Relaxed structures from a DFT study of an O vacancy near the interface of amorphous HfO2 on amorphous InGaZn4O7

They can include metastable forms and reference structures, such as a clean host or a free molecule. Learned potentials proposed many of the starting structures, and made any amorphous part.

A reaction's end (Ga11HHf40In11O156Zn44, charge +1), relaxed in r2SCAN:
263
Lattice="11 0 0 0 11 0 0 0 26.5684" pbc="T T T"
O 4.395 8.616 0.139
O 10.958 7.113 0.555
O 2.96 6.467 0.657
In 1.461 2.517 0.849
O 6.779 8.967 0.918
O 9.714 9.489 0.884
Zn 7.338 7.106 1.111
Zn 0.142 10.786 1.051
O 6.177 5.547 1.315
Zn 5.911 1.798 1.435
Zn 2.859 8.36 1.442
O 1.87 9.969 1.411
O 1.287 4.476 1.479
O 5.184 10.98 1.533
In 7.99 10.508 1.598
O 10.848 1.565 2.029
Zn 4.423 6 1.964
Zn 3.327 0.056 2.12
Zn 10.161 7.914 2.174
O 7.788 1.432 2.34
O 2.621 1.848 2.468
Zn 5.535 9.13 2.5
O 5.401 3.243 2.59
O 8.903 4.119 2.666
Zn 6.93 4.365 2.684
Ga 9.293 2.354 2.78
O 8.419 7.245 2.784
O 4.236 7.791 2.865
Zn 1.463 5.166 3.225
O 3.443 5.407 3.604
O 0.103 6.494 3.649
O 7.041 9.941 3.585
Zn 0.981 1.825 3.707
In 3.725 3.204 3.726
O 10.248 9.165 3.905
O 3.982 10.57 3.985
In 9.05 5.695 4.114
Zn 5.781 0.235 4.354
O 1.712 3.506 4.443
Zn 8.2 8.658 4.43
O 9.946 1.869 4.52
O 2.179 8.337 4.537
O 7.099 4.867 4.617
Ga 3.616 7.04 4.578
Zn 10.121 10.93 4.706
Ga 0.394 7.946 4.756
O 5.022 2.046 5.018
O 1.254 0.282 5.071
Ga 2.723 10.018 5.13
Zn 6.354 3.35 5.435
O 8.277 7.184 5.667
O 5.041 7.361 5.698
Zn 1.04 4.668 5.914
O 10.047 4.946 5.862
Zn 9.548 3.058 6.098
Zn 6.531 6.135 6.071
O 8.897 10.39 6.113
O 2.366 6.075 6.253
O 6 10.841 6.374
Ga 1.166 1.34 6.616
O 0.091 7.927 6.565
Zn 4.663 1.293 6.748
O 7.754 2.405 6.735
Zn 5.369 8.978 6.69
O 3.272 9.469 6.843
Ga 7.682 0.488 6.928
O 0.441 2.976 6.928
O 5.353 4.487 6.859
In 9.478 6.557 7.314
O 2.842 1.121 7.365
Zn 3.711 5.285 7.435
Zn 10.193 9.549 7.356
Zn 1.976 7.643 7.525
O 0.128 0.265 7.706
O 7.651 5.484 7.942
O 6.363 8.326 8.289
In 6.596 3.616 8.371
Ga 2.634 10.438 8.402
O 5.207 2.009 8.503
Zn 0.631 3.863 8.716
O 10.71 5.568 8.731
O 9.402 8.37 8.741
O 7.69 0.253 8.753
O 3.491 6.883 8.805
O 1.47 9.053 8.846
O 2.6 4.125 8.866
Zn 3.302 2.336 9.166
Ga 0.221 0.917 9.437
Zn 4.643 8.345 9.355
Zn 5.748 0.49 9.542
O 4.191 10.237 9.505
In 6.759 6.408 9.559
O 2.04 0.765 9.791
O 10.681 2.587 9.831
In 7.696 9.314 9.769
O 5.325 4.878 10.007
In 10.936 8.921 10.301
Zn 8.209 1.343 10.439
O 7.352 3.123 10.383
In 3.27 5.508 10.394
O 10.115 10.855 10.393
Ga 10.294 5.883 10.467
O 6.059 7.942 10.768
O 8.436 6.088 10.87
O 4.018 2.072 11.075
O 0.52 7.106 11.109
O 6.819 10.979 11.1
Zn 5.555 3.349 11.295
In 3.314 10.966 11.412
O 8.896 8.864 11.477
Zn 8.418 4.228 11.659
O 10.419 4.525 11.73
Zn 10.683 2.58 11.811
O 1.606 9.799 11.932
O 2.252 4.632 12.047
O 3.727 6.801 12.102
Zn 2.62 2.741 12.238
Zn 2.096 7.951 12.182
Zn 9.325 10.632 12.225
O 8.997 1.597 12.285
Ga 5.207 7.865 12.444
O 4.565 9.572 12.401
Zn 8.362 7.351 12.518
O 1.052 1.769 12.919
Zn 6.184 10.889 12.923
O 5.2 4.054 13.138
Zn 0.49 5.494 13.087
O 6.59 7.114 13.409
O 4.392 0.785 13.535
Zn 3.45 5.217 13.544
O 8.193 4.107 13.58
Zn 0.961 10.823 13.663
Ga 7.913 2.185 13.833
O 1.42 7.124 13.786
O 10.159 9.945 13.83
Zn 6.558 5.171 13.93
O 9.603 6.641 13.855
O 3.019 3.051 14.237
Zn 10.76 8.132 14.341
Zn 3.962 10.032 14.305
O 6.964 9.814 14.383
Hf 4.915 2.483 14.578
O 10.961 4.252 14.652
O 4.471 8.158 14.746
O 2.141 9.699 14.873
Hf 1.18 2.684 14.955
O 9.171 1.531 15.139
Hf 9.277 5.232 15.328
O 3.069 5.686 15.412
Hf 8.719 10.38 15.35
H 5.768 0.338 15.521
O 0.939 0.858 15.545
Hf 2.555 7.649 15.494
O 7.254 5.935 15.61
Hf 6.452 7.883 15.567
O 5.084 3.849 16.042
O 8.431 8.379 16.05
O 5.215 0.939 16.062
O 0.635 7.908 16.172
O 8.182 3.814 16.285
O 10.267 9.988 16.55
O 1.91 3.265 16.747
O 7.691 0.356 16.777
Hf 1.3 10.273 16.854
O 5.38 6.611 17.037
O 5.845 9.155 17.048
O 9.797 6.051 17.103
Hf 8.785 2.102 17.191
Hf 3.392 4.639 17.168
O 2.889 8.807 17.208
Hf 6.617 4.744 17.4
Hf 10.039 8.062 17.428
Hf 5.975 0.082 17.898
O 1.957 0.704 18.032
O 10.299 3.531 18.029
Hf 4.463 7.966 18.229
O 10.161 1.032 18.305
O 7.266 2.758 18.343
O 2.963 6.264 18.283
Hf 0.926 2.304 18.511
O 4.911 4.266 18.518
O 0.296 9.404 18.64
O 7.696 5.798 18.747
O 8.732 8.675 18.908
O 4.74 9.884 19.054
O 7.45 0.178 19.237
O 2.341 3.822 19.163
Hf 9.595 5.126 19.18
O 5.09 1.485 19.262
O 0.294 6.842 19.327
Hf 9.4 10.602 19.603
O 5.652 7.427 19.846
Hf 4.2 3.237 20.118
Hf 1.844 5.679 20.092
Hf 7.675 7.709 20.328
Hf 7.242 1.997 20.399
O 8.69 3.645 20.366
Hf 1.073 8.769 20.362
O 0.671 1.995 20.502
O 2.772 7.576 20.596
O 2.395 10.316 20.583
Hf 4.35 10.98 20.64
O 10.982 4.666 20.72
O 9.037 1.14 20.863
O 8.998 6.405 20.932
O 5.912 3.444 21.114
O 10.898 10.344 21.066
O 3.333 1.687 21.221
O 3.563 4.982 21.197
O 8.394 9.504 21.314
O 6.145 0.551 21.518
Hf 10.067 2.766 21.559
Hf 4.701 7.389 21.686
Hf 1.585 0.716 21.874
O 4.706 9.447 21.947
O 10.973 7.993 22.059
O 6.715 8 22.178
O 1.411 5.946 22.311
Hf 10.22 5.912 22.487
O 5.746 5.892 22.643
O 7.841 2.543 22.652
Hf 6.599 10.047 22.764
O 10.843 1.165 22.947
O 1.718 3.243 22.949
Hf 9.901 9.871 22.868
Hf 6.541 4.081 22.992
O 1.629 9.736 23.04
O 10.302 3.961 23.2
Hf 2.942 4.667 23.15
O 8.277 5.495 23.446
O 3.571 7.29 23.369
Hf 1.547 7.717 23.471
O 4.621 3.482 23.636
O 8.296 10.896 23.575
O 2.364 0.993 23.815
O 8.848 8.267 23.792
Hf 7.115 7.081 24.113
O 5.731 0.585 24.265
Hf 0.54 2.469 24.5
O 10.96 6.725 24.474
O 6.068 8.891 24.528
Hf 7.759 1.512 24.671
O 10.778 9.686 24.769
Hf 4.063 1.889 24.872
Zn 9.143 4.152 24.903
O 2.456 5.679 24.857
O 7.188 3.58 24.977
Hf 1.846 10.429 25.049
O 9.547 2.105 25.106
O 5.602 6.109 25.255
O 2.146 8.403 25.298
Hf 3.915 7.16 25.478
O 2.401 2.927 25.591
O 10.986 4.111 25.74
Hf 9.854 8.1 25.655
O 3.669 0.039 25.796
O 8.192 6.999 25.92
O 0.809 0.897 26.062
Hf 5.566 10.19 26.082
O 7.301 0.397 26.333
Zn 5.912 4.402 26.272
O 5.119 2.607 26.39
Hf 1.098 5.642 26.41

A reaction's end (Ga11HHf40In11O156Zn44, charge +1), relaxed in r2SCAN:
263
Lattice="11 0 0 0 11 0 0 0 26.5684" pbc="T T T"
O 4.41 8.62 0.105
O 2.969 6.471 0.638
O 10.958 7.122 0.555
In 1.475 2.527 0.854
O 6.787 8.976 0.899
O 9.719 9.498 0.883
Zn 0.145 10.799 1.046
Zn 7.338 7.111 1.105
O 6.177 5.55 1.315
Zn 5.891 1.806 1.444
Zn 2.865 8.373 1.394
O 1.879 9.982 1.389
O 1.301 4.491 1.478
O 5.179 10.983 1.52
In 7.99 10.521 1.581
Zn 4.412 5.986 1.95
O 10.85 1.578 2.025
Zn 3.327 0.06 2.131
Zn 10.155 7.916 2.181
O 7.782 1.447 2.312
O 2.615 1.85 2.483
Zn 5.547 9.149 2.475
O 5.372 3.255 2.593
O 8.887 4.121 2.676
Zn 6.913 4.361 2.695
Ga 9.287 2.357 2.775
O 8.41 7.247 2.787
O 4.247 7.806 2.823
Zn 1.451 5.168 3.237
O 3.434 5.432 3.615
O 7.043 9.95 3.579
Zn 0.97 1.825 3.72
O 0.088 6.489 3.66
In 3.712 3.211 3.751
O 10.25 9.155 3.916
O 3.968 10.557 3.992
In 9.028 5.695 4.124
Zn 5.766 0.215 4.376
Zn 8.188 8.657 4.438
O 9.932 1.856 4.516
O 1.697 3.514 4.451
Ga 3.655 7.089 4.521
O 7.073 4.856 4.629
O 2.182 8.325 4.56
Zn 10.108 10.919 4.715
Ga 0.392 7.931 4.773
O 5.001 2.037 5.036
O 1.246 0.278 5.088
Ga 2.716 10.014 5.155
Zn 6.337 3.34 5.466
O 8.249 7.177 5.678
O 5.031 7.365 5.697
Zn 1.003 4.647 5.942
O 10.01 4.926 5.869
Zn 9.52 3.037 6.102
Zn 6.505 6.12 6.086
O 8.881 10.378 6.121
O 2.29 6.034 6.356
O 5.983 10.825 6.386
Ga 1.146 1.316 6.645
O 0.058 7.912 6.574
Zn 5.336 8.966 6.737
Zn 4.641 1.274 6.767
O 7.732 2.386 6.751
Ga 7.663 0.469 6.944
O 0.407 2.949 6.94
O 5.33 4.479 6.887
O 3.275 9.484 6.865
In 9.452 6.538 7.324
O 2.82 1.117 7.404
Zn 10.169 9.527 7.371
Zn 3.679 5.259 7.463
Zn 1.921 7.578 7.592
O 0.103 0.238 7.728
O 7.627 5.461 7.963
O 6.336 8.307 8.328
In 6.569 3.593 8.406
Ga 2.624 10.413 8.438
O 5.195 1.982 8.522
Zn 0.602 3.842 8.725
O 10.689 5.551 8.735
O 7.67 0.223 8.767
O 9.397 8.353 8.769
O 2.568 4.092 8.905
O 3.49 6.858 8.867
O 1.45 9.026 8.863
Zn 3.274 2.3 9.188
Zn 4.626 8.33 9.43
Ga 0.2 0.881 9.459
O 4.182 10.225 9.539
Zn 5.747 0.465 9.566
In 6.725 6.389 9.573
O 2.009 0.718 9.828
O 10.642 2.554 9.833
In 7.699 9.284 9.791
O 5.322 4.833 10.041
O 7.336 3.06 10.421
In 3.253 5.453 10.43
In 10.937 8.917 10.351
O 10.056 10.861 10.428
Zn 8.232 1.3 10.471
Ga 10.281 5.881 10.471
O 6.063 7.907 10.82
O 8.422 6.075 10.869
O 3.978 2.057 11.071
O 0.531 7.073 11.118
O 6.84 10.941 11.124
Zn 5.525 3.301 11.341
O 8.908 8.827 11.508
In 3.315 10.935 11.476
Zn 8.401 4.221 11.624
O 10.405 4.505 11.722
Zn 10.707 2.57 11.795
O 1.556 9.765 11.92
O 2.24 4.567 12.101
O 3.708 6.715 12.148
Zn 2.123 7.941 12.197
Zn 2.626 2.678 12.303
Zn 9.296 10.585 12.281
O 9.009 1.574 12.383
O 4.483 9.466 12.392
Zn 8.31 7.318 12.535
Ga 5.168 7.794 12.493
O 1.016 1.735 12.945
Zn 6.108 10.585 12.87
Zn 0.522 5.471 13.07
O 5.184 3.903 13.202
O 4.51 0.755 13.404
O 6.545 6.998 13.427
O 8.192 4.129 13.557
Zn 3.482 5.112 13.572
Zn 1.008 10.768 13.677
O 1.407 7.131 13.796
O 9.578 6.644 13.866
O 10.175 9.949 13.888
Ga 8.336 2.329 14
Zn 6.484 5.061 14.01
H 6.804 1.824 14.145
O 2.949 2.923 14.322
O 7.112 9.673 14.258
Zn 10.746 8.107 14.355
O 10.93 4.25 14.612
Zn 4.133 10.245 14.729
Hf 4.788 2.31 14.752
O 4.529 8.229 14.771
O 2.238 9.716 14.859
Hf 1.058 2.613 14.989
O 9.48 1.611 15.251
Hf 9.286 5.243 15.337
O 3.104 5.703 15.393
Hf 2.6 7.691 15.439
Hf 8.743 10.317 15.391
Hf 6.498 7.854 15.535
O 1.007 0.777 15.569
O 7.275 5.906 15.618
O 4.761 0.783 16.1
O 5.111 3.84 16.051
O 8.469 8.366 16.074
O 8.188 3.744 16.223
O 0.668 7.979 16.173
O 7.541 0.546 16.47
O 1.849 3.284 16.74
O 10.24 10.004 16.661
Hf 1.325 10.258 16.883
O 5.4 6.63 17.012
O 5.903 9.163 17.002
O 9.817 6.035 17.091
Hf 3.372 4.653 17.152
O 2.929 8.817 17.186
Hf 8.743 2.078 17.296
Hf 6.628 4.763 17.404
Hf 10.116 8.027 17.494
Hf 5.883 0.129 17.683
O 1.968 0.698 18.072
O 10.273 3.532 18.074
Hf 4.498 7.983 18.192
O 10.217 1.045 18.301
O 2.96 6.282 18.267
O 7.28 2.968 18.38
Hf 0.938 2.311 18.507
O 4.9 4.325 18.501
O 7.717 5.884 18.745
O 0.36 9.376 18.675
O 7.587 0.422 18.934
O 8.745 8.711 18.897
O 4.777 9.928 18.978
O 2.345 3.846 19.143
O 5.127 1.532 19.21
Hf 9.603 5.142 19.187
O 0.235 6.796 19.243
Hf 9.398 10.629 19.582
O 5.64 7.445 19.828
Hf 4.212 3.266 20.089
Hf 1.835 5.7 20.069
Hf 7.678 7.702 20.282
Hf 7.248 2.053 20.36
O 8.686 3.688 20.421
Hf 1.117 8.839 20.418
O 0.687 2.026 20.51
Hf 4.392 0.016 20.57
O 2.761 7.585 20.597
O 2.429 10.357 20.589
O 10.989 4.687 20.731
O 9.028 1.165 20.846
O 9.006 6.433 20.94
O 5.908 3.47 21.109
O 10.908 10.393 21.066
O 3.371 1.711 21.198
O 3.546 4.991 21.183
O 8.38 9.548 21.271
O 6.213 0.532 21.406
Hf 10.076 2.776 21.563
Hf 4.706 7.413 21.674
Hf 1.616 0.765 21.876
O 4.733 9.476 21.891
O 6.734 8.007 22.146
O 10.979 8.011 22.053
O 1.41 5.958 22.31
Hf 10.218 5.923 22.487
O 5.743 5.914 22.63
O 7.818 2.545 22.66
Hf 6.628 10.053 22.707
O 1.713 3.225 22.929
Hf 9.918 9.895 22.862
O 10.854 1.175 22.951
Hf 6.54 4.1 22.989
O 1.639 9.741 23.022
Hf 2.926 4.664 23.129
O 10.302 3.97 23.206
O 8.275 5.505 23.44
O 3.578 7.33 23.36
Hf 1.548 7.722 23.474
O 4.617 3.504 23.632
O 8.306 10.908 23.555
O 2.383 0.999 23.812
O 8.858 8.283 23.775
Hf 7.124 7.101 24.095
O 5.735 0.615 24.222
Hf 0.533 2.477 24.509
O 10.958 6.734 24.475
O 6.082 8.913 24.49
Hf 7.755 1.524 24.649
O 2.452 5.694 24.833
O 10.786 9.7 24.759
Hf 4.074 1.903 24.863
Zn 9.141 4.161 24.906
O 7.191 3.594 24.976
Hf 1.857 10.438 25.043
O 9.546 2.112 25.104
O 5.616 6.12 25.242
O 2.143 8.411 25.301
Hf 3.925 7.159 25.456
O 2.4 2.941 25.585
O 10.984 4.123 25.744
Hf 9.858 8.115 25.651
O 3.683 0.048 25.78
O 8.195 7.019 25.91
O 0.818 0.907 26.057
Hf 5.576 10.196 26.05
O 7.3 0.394 26.306
Zn 5.921 4.411 26.269
O 5.121 2.617 26.388
Hf 1.101 5.653 26.404

A reaction's end (Ga11HHf40In11O156Zn44, charge +1), relaxed in r2SCAN:
263
Lattice="11 0 0 0 11 0 0 0 26.5684" pbc="T T T"
O 4.407 8.623 0.1
O 2.968 6.469 0.638
O 10.958 7.123 0.552
In 1.482 2.532 0.843
O 6.787 8.973 0.889
O 9.717 9.5 0.881
Zn 0.139 10.803 1.04
Zn 7.343 7.111 1.101
O 6.183 5.552 1.316
O 1.882 9.984 1.349
Zn 5.906 1.804 1.427
Zn 2.865 8.371 1.393
O 1.301 4.489 1.47
O 5.191 10.982 1.517
In 7.987 10.518 1.577
Zn 4.417 5.984 1.941
O 10.856 1.578 2.017
Zn 3.332 0.059 2.099
Zn 10.156 7.916 2.174
O 7.787 1.441 2.317
O 2.626 1.848 2.464
Zn 5.546 9.14 2.467
O 5.386 3.249 2.582
O 8.895 4.117 2.666
Zn 6.921 4.359 2.691
Ga 9.294 2.354 2.768
O 8.415 7.243 2.781
O 4.248 7.798 2.819
Zn 1.463 5.16 3.228
O 3.444 5.417 3.603
O 7.048 9.938 3.568
Zn 0.982 1.82 3.701
In 3.725 3.201 3.737
O 0.096 6.473 3.651
O 10.267 9.144 3.899
O 3.975 10.549 3.961
In 9.037 5.689 4.115
Zn 5.77 0.215 4.343
O 1.711 3.502 4.439
Zn 8.195 8.651 4.432
O 9.943 1.848 4.505
Ga 3.661 7.067 4.519
O 2.192 8.311 4.544
O 7.087 4.846 4.626
Zn 10.129 10.911 4.686
Ga 0.403 7.917 4.758
O 5.016 2.026 5.019
O 1.262 0.268 5.059
Ga 2.729 10.003 5.125
Zn 6.35 3.328 5.458
O 8.261 7.166 5.667
O 5.044 7.347 5.687
Zn 1.016 4.636 5.925
O 10.024 4.914 5.859
Zn 9.532 3.026 6.089
Zn 6.517 6.106 6.086
O 8.889 10.362 6.081
O 2.318 6.019 6.325
O 5.992 10.81 6.355
Ga 1.168 1.304 6.617
O 0.077 7.892 6.558
O 7.746 2.373 6.737
Zn 5.356 8.952 6.714
Zn 4.662 1.265 6.751
O 3.294 9.469 6.834
Ga 7.671 0.458 6.896
O 0.422 2.932 6.921
O 5.334 4.451 6.877
In 9.459 6.517 7.312
Zn 10.171 9.509 7.329
O 2.841 1.105 7.378
Zn 3.689 5.237 7.459
Zn 1.962 7.572 7.544
O 0.137 0.205 7.689
O 7.622 5.452 7.957
O 6.346 8.287 8.31
In 6.567 3.587 8.409
Ga 2.654 10.401 8.405
O 5.216 1.958 8.512
O 7.69 0.192 8.714
Zn 0.613 3.816 8.706
O 10.667 5.505 8.736
O 9.403 8.317 8.718
O 3.507 6.83 8.846
O 1.503 8.995 8.836
O 2.575 4.077 8.9
Zn 3.297 2.292 9.179
Ga 0.228 0.835 9.427
Zn 4.633 8.309 9.405
O 4.201 10.206 9.518
Zn 5.756 0.453 9.576
In 6.728 6.364 9.585
O 2.035 0.705 9.796
O 10.656 2.507 9.807
In 7.705 9.257 9.754
O 5.323 4.808 10.031
Zn 8.274 1.29 10.294
In 10.963 8.838 10.268
O 10.093 10.758 10.336
O 7.357 3.044 10.433
In 3.258 5.449 10.43
Ga 10.259 5.835 10.471
O 6.054 7.896 10.809
O 8.406 6.019 10.886
O 4.01 2.031 11.06
O 0.535 7.024 11.098
O 6.891 10.933 11.094
Zn 5.55 3.298 11.362
O 8.916 8.739 11.445
In 3.313 10.924 11.448
Zn 8.394 4.177 11.709
O 10.4 4.486 11.742
Zn 10.832 2.606 11.757
O 1.565 9.765 11.904
O 9.15 1.455 12.131
O 2.239 4.57 12.092
O 3.7 6.748 12.133
Zn 2.111 7.944 12.183
Zn 9.345 10.461 12.189
Zn 2.716 2.691 12.331
O 4.524 9.523 12.398
Zn 8.296 7.286 12.528
Ga 5.159 7.831 12.488
H 8.468 1.76 12.749
O 1.071 1.744 12.934
Zn 6.142 10.667 12.862
Zn 0.543 5.486 13.061
O 5.15 3.976 13.178
O 4.542 0.801 13.43
O 6.538 7.044 13.435
O 8.189 4.16 13.622
Zn 3.479 5.13 13.588
Zn 1.006 10.8 13.66
O 1.391 7.163 13.79
O 9.576 6.662 13.873
O 10.176 9.975 13.852
Zn 6.465 5.114 13.986
O 7.112 9.717 14.25
O 2.982 2.986 14.323
Zn 10.73 8.142 14.35
Ga 7.728 2.53 14.65
O 10.962 4.29 14.625
Zn 4.135 10.264 14.704
Hf 4.833 2.311 14.795
O 4.51 8.255 14.765
O 2.223 9.774 14.869
Hf 1.104 2.667 14.976
O 9.308 1.593 15.277
Hf 9.282 5.251 15.304
Hf 8.729 10.43 15.343
O 3.083 5.745 15.409
Hf 2.582 7.729 15.436
Hf 6.499 7.884 15.543
O 0.94 0.841 15.572
O 7.27 5.918 15.637
O 4.724 0.802 16.14
O 5.089 3.876 16.089
O 8.447 8.407 16.059
O 8.143 3.702 16.223
O 0.641 8.015 16.165
O 7.482 0.537 16.518
O 10.207 10.041 16.62
O 1.856 3.313 16.747
Hf 1.287 10.294 16.866
O 5.394 6.649 17.025
O 5.865 9.179 16.999
O 9.788 6.049 17.084
Hf 3.373 4.683 17.16
O 2.897 8.832 17.193
Hf 8.736 2.029 17.404
Hf 6.607 4.802 17.439
Hf 10.049 8.07 17.445
Hf 5.849 0.144 17.7
O 1.974 0.712 18.055
O 10.252 3.528 18.091
Hf 4.476 7.999 18.196
O 10.246 1.031 18.329
O 2.962 6.303 18.291
O 7.299 3.038 18.433
Hf 0.951 2.324 18.496
O 4.899 4.364 18.532
O 0.302 9.401 18.661
O 7.716 5.926 18.774
O 7.626 0.514 18.929
O 8.707 8.737 18.888
O 4.777 9.926 19.002
O 2.354 3.855 19.144
O 5.118 1.544 19.218
Hf 9.609 5.164 19.198
O 0.248 6.816 19.273
Hf 9.4 10.628 19.612
O 5.625 7.452 19.831
Hf 4.21 3.271 20.098
Hf 1.841 5.708 20.08
Hf 7.668 7.697 20.272
Hf 7.264 2.087 20.411
Hf 1.096 8.826 20.386
O 0.721 2.022 20.499
O 8.703 3.72 20.469
Hf 4.389 0.02 20.587
O 2.751 7.593 20.621
O 2.425 10.349 20.586
O 0.009 4.686 20.718
O 9.054 1.194 20.863
O 9.019 6.453 20.944
O 5.9 3.495 21.122
O 10.917 10.391 21.07
O 3.38 1.711 21.221
O 3.538 4.988 21.201
O 8.387 9.564 21.273
O 6.226 0.528 21.396
Hf 10.135 2.793 21.551
Hf 4.704 7.428 21.681
Hf 1.624 0.752 21.884
O 4.731 9.489 21.911
O 6.738 8.018 22.138
O 10.986 8.023 22.051
O 1.402 5.956 22.321
Hf 10.212 5.935 22.5
O 5.744 5.933 22.634
O 7.76 2.532 22.672
Hf 6.639 10.057 22.705
O 10.858 1.175 22.948
O 1.688 3.213 22.911
Hf 9.928 9.902 22.87
Hf 6.527 4.116 23.007
O 1.637 9.754 23.041
Hf 2.903 4.65 23.135
O 10.294 3.977 23.203
O 8.271 5.51 23.445
O 3.581 7.345 23.369
Hf 1.554 7.731 23.467
O 4.607 3.513 23.638
O 8.309 10.909 23.563
O 2.384 1 23.823
O 8.866 8.283 23.769
Hf 7.125 7.11 24.093
O 5.731 0.616 24.222
Hf 0.526 2.473 24.508
O 10.959 6.741 24.472
O 6.093 8.919 24.488
Hf 7.747 1.531 24.644
O 2.451 5.696 24.832
O 10.782 9.712 24.771
Hf 4.073 1.903 24.86
Zn 9.139 4.166 24.91
O 7.193 3.603 24.988
O 9.541 2.115 25.098
Hf 1.86 10.437 25.061
O 5.619 6.123 25.242
O 2.135 8.406 25.304
Hf 3.923 7.157 25.456
O 2.397 2.954 25.568
Hf 9.86 8.118 25.65
O 10.98 4.127 25.739
O 3.686 0.055 25.792
O 8.197 7.023 25.906
Hf 5.578 10.198 26.047
O 0.816 0.916 26.057
O 7.293 0.405 26.309
Zn 5.919 4.414 26.275
O 5.116 2.622 26.386
Hf 1.1 5.656 26.399
